Relaxed crystal structures

KPbBrF2 (I4mm), relaxed in r2SCAN+rVV10:
{"group": "I4mm", "cell": {"a": 4.066, "c": 13.214}, "sites": [["K", "2a", 0, 0, 0.389], ["Pb", "2a", 0, 0, 0.6746], ["Br", "2a", 0, 0, 0.0294], ["F", "4b", 0, 0.5, 0.2658]]}

KPbBrF2 (Cmcm), relaxed in r2SCAN+rVV10:
{"group": "Cmcm", "cell": {"a": 5.935, "b": 12.845, "c": 5.757}, "sites": [["Pb", "4c", 0, 0.1013, 0.25], ["K", "4c", 0, 0.3894, 0.25], ["Br", "4c", 0, 0.7456, 0.25], ["F", "8e", 0.2239, 0, 0]]}

NaPbBrF2 (I4mm), relaxed in r2SCAN+rVV10:
{"group": "I4mm", "cell": {"a": 3.984, "c": 12.245}, "sites": [["Na", "2a", 0, 0, 0.371], ["Pb", "2a", 0, 0, 0.6735], ["Br", "2a", 0, 0, 0.0213], ["F", "4b", 0, 0.5, 0.2782]]}

Pb2MgBr2F4 (P4mm), relaxed in r2SCAN+rVV10:
{"group": "P4mm", "cell": {"a": 5.817, "c": 6.034}, "sites": [["Mg", "1a", 0, 0, 0.02], ["Pb", "2c", 0.5, 0, 0.7043], ["Br", "1a", 0, 0, 0.441], ["Br", "1b", 0.5, 0.5, 0.4714], ["F", "4d", 0.2241, 0.2241, -0.0797]]}

CaPb2Br2F4 (P4mm), relaxed in r2SCAN+rVV10:
{"group": "P4mm", "cell": {"a": 5.774, "c": 6.816}, "sites": [["Ca", "1a", 0, 0, 0.02], ["Pb", "2c", 0.5, 0, 0.6733], ["Br", "1a", 0, 0, 0.4373], ["Br", "1b", 0.5, 0.5, 0.4476], ["F", "4d", 0.2366, 0.2366, -0.1335]]}

LiPbBrF2 (P4mm), relaxed in r2SCAN+rVV10:
{"group": "P4mm", "cell": {"a": 3.971, "c": 6.049}, "sites": [["Li", "1a", 0, 0, 0.08], ["Br", "1a", 0, 0, 0.5064], ["Pb", "1b", 0.5, 0.5, 0.7626], ["F", "2c", 0.5, 0, -0.0067]]}

NaPbBrF2 (Cmcm), relaxed in r2SCAN+rVV10:
{"group": "Cmcm", "cell": {"a": 5.696, "b": 12.302, "c": 5.628}, "sites": [["Pb", "4c", 0, 0.1099, 0.25], ["Na", "4c", 0, 0.4196, 0.25], ["Br", "4c", 0, 0.7456, 0.25], ["F", "8e", 0.2416, 0, 0]]}
